Relaxed surfaces of CaVO3 (Pnma)

Miller indices refer to the conventional cell with roughly a = 5.4 Å, b = 7.6 Å, c = 5.3 Å. A slab's termination, or an adsorbate's site, needn't be the most stable one. Unless it was free, the lattice is the bulk crystal's, which may come from another functional.

A (100) slab with NH3 added as an adsorbate (16 Ca, 3 H, 1 N, 48 O and 16 V atoms), relaxed in r2SCAN+U with the first 24 atoms held:
84
Lattice="5.2959 7.6687 0 -5.2959 7.6687 0 0 0 25.288" pbc="T T F"
O 1.266 4.004 6.364
O 1.073 7.516 6.422
O -4.075 7.653 6.393
O 1.294 11.436 6.355
O 3.123 5.956 7.123
Ca 0.115 1.915 7.263
O -2.374 5.74 7.303
V 2.398 7.547 7.441
Ca 0.148 9.626 7.376
V 2.511 3.892 7.504
Ca -0.079 5.714 7.522
V -2.786 7.661 7.52
O 2.606 9.357 7.475
V 2.558 11.627 7.464
Ca 0.087 13.449 7.484
O -2.906 9.658 7.701
O -1.024 7.83 8.236
O -0.997 11.444 8.199
O -1.02 3.631 8.254
O 4.382 7.82 8.467
O 1.576 4.228 9.035
O 1.616 7.307 8.967
O 1.608 11.699 9.017
O -3.688 7.363 9.075
O 0.242 9.614 9.934
Ca 2.664 9.554 9.892
O -0.477 5.691 9.979
V 5.185 7.644 10.04
V -0.089 7.66 10.018
Ca -2.75 9.544 9.955
V -0.027 11.554 10.022
O -0.399 13.366 9.98
O 0.233 1.995 10.06
V -0.055 3.884 10.063
Ca -2.782 5.697 10.377
Ca 2.559 5.784 10.457
O -1.67 11.224 11.107
O -1.642 3.533 11.178
O -1.654 7.953 11.237
O 3.695 7.866 11.257
O 1.014 7.441 11.606
O -4.299 7.482 11.603
O 1.003 4.122 11.688
O 0.936 11.707 11.655
Ca -0.127 1.894 12.419
Ca -0.041 9.568 12.381
O -2.393 5.742 12.659
Ca -0.122 5.87 12.74
V -2.738 7.673 12.741
V -2.598 11.438 12.667
V 2.572 11.468 12.788
O 2.896 5.625 12.887
V 2.579 7.679 12.879
O 2.199 9.556 12.97
O -3.146 9.742 12.962
Ca 0.065 13.44 13.002
O -1.102 8.111 13.822
O -1.03 11.218 13.78
O -1.017 3.395 13.905
O 4.307 8.147 14.113
O -3.654 7.41 14.214
O 1.535 7.28 14.578
O 1.622 11.799 14.644
O -0.565 5.721 15.117
V -0.333 4.038 15.344
V -0.122 7.771 15.304
Ca 2.652 9.583 15.3
V -0.099 11.309 15.346
O 1.357 3.721 15.355
Ca -2.674 9.442 15.466
O -0.223 13.487 15.45
O 0.42 9.552 15.554
V 4.94 7.547 15.673
Ca -2.863 6.023 15.769
Ca 2.651 5.595 15.87
O -1.333 7.692 16.53
O -4.364 8.236 16.514
O -1.344 11.365 16.499
O -1.299 3.492 16.588
O 3.548 7.718 16.603
H 0.277 6.472 17.747
N 1.138 5.942 17.881
H 0.859 5.059 18.297
H 1.675 6.444 18.581

A (100) slab (16 Ca, 48 O and 16 V atoms), relaxed in r2SCAN+U with the first 24 atoms held:
80
Lattice="5.2959 7.6687 0 -5.2959 7.6687 0 0 0 25.288" pbc="T T F"
O 1.266 4.004 6.364
O 1.073 7.516 6.422
O -4.075 7.653 6.393
O 1.294 11.436 6.355
O 3.123 5.956 7.123
Ca 0.115 1.915 7.263
O -2.374 5.74 7.303
V 2.398 7.547 7.441
Ca 0.148 9.626 7.376
V 2.511 3.892 7.504
Ca -0.079 5.714 7.522
V -2.786 7.661 7.52
O 2.606 9.357 7.475
V 2.558 11.627 7.464
Ca 0.087 13.449 7.484
O -2.906 9.658 7.701
O -1.024 7.83 8.236
O -0.997 11.444 8.199
O -1.02 3.631 8.254
O 4.382 7.82 8.467
O 1.576 4.228 9.035
O 1.616 7.307 8.967
O 1.608 11.699 9.017
O -3.688 7.363 9.075
Ca -2.753 9.541 9.949
O 0.244 9.613 9.935
Ca 2.668 9.555 9.892
O -0.479 5.691 9.969
V 5.185 7.642 10.043
V -0.093 7.658 10.019
V -0.024 11.552 10.02
O -0.4 13.364 9.986
O 0.231 1.996 10.066
V -0.057 3.889 10.064
Ca -2.776 5.699 10.377
Ca 2.549 5.786 10.462
O -1.673 11.227 11.103
O -1.639 3.535 11.179
O -1.662 7.964 11.236
O 3.689 7.853 11.26
O 1.009 7.431 11.607
O -4.302 7.486 11.607
O 1.011 4.139 11.686
O 0.943 11.704 11.651
Ca -0.141 1.895 12.423
Ca -0.037 9.561 12.38
O -2.392 5.748 12.656
V -2.604 11.423 12.655
Ca -0.116 5.876 12.788
V -2.737 7.668 12.752
V 2.576 11.471 12.794
V 2.568 7.682 12.879
O 2.883 5.618 12.953
O 2.206 9.556 12.965
O -3.166 9.754 12.991
Ca 0.076 13.433 12.986
O -1.097 8.093 13.802
O -1.025 11.219 13.76
O -0.997 3.429 13.898
O 4.292 8.15 14.111
O -3.648 7.419 14.227
O 1.494 7.277 14.565
O 1.63 11.791 14.629
O -0.597 5.73 15.194
V -0.17 7.782 15.325
Ca 2.63 9.556 15.307
V -0.095 11.301 15.329
O 1.318 3.739 15.444
V -0.374 4.039 15.384
O -0.199 13.479 15.412
Ca -2.73 9.458 15.502
O 0.409 9.549 15.548
Ca 2.705 5.567 15.631
V 4.918 7.535 15.668
Ca -2.898 6.026 15.818
O -1.425 7.754 16.493
O -4.422 8.248 16.528
O -1.355 11.381 16.457
O -1.371 3.445 16.575
O 3.501 7.631 16.566
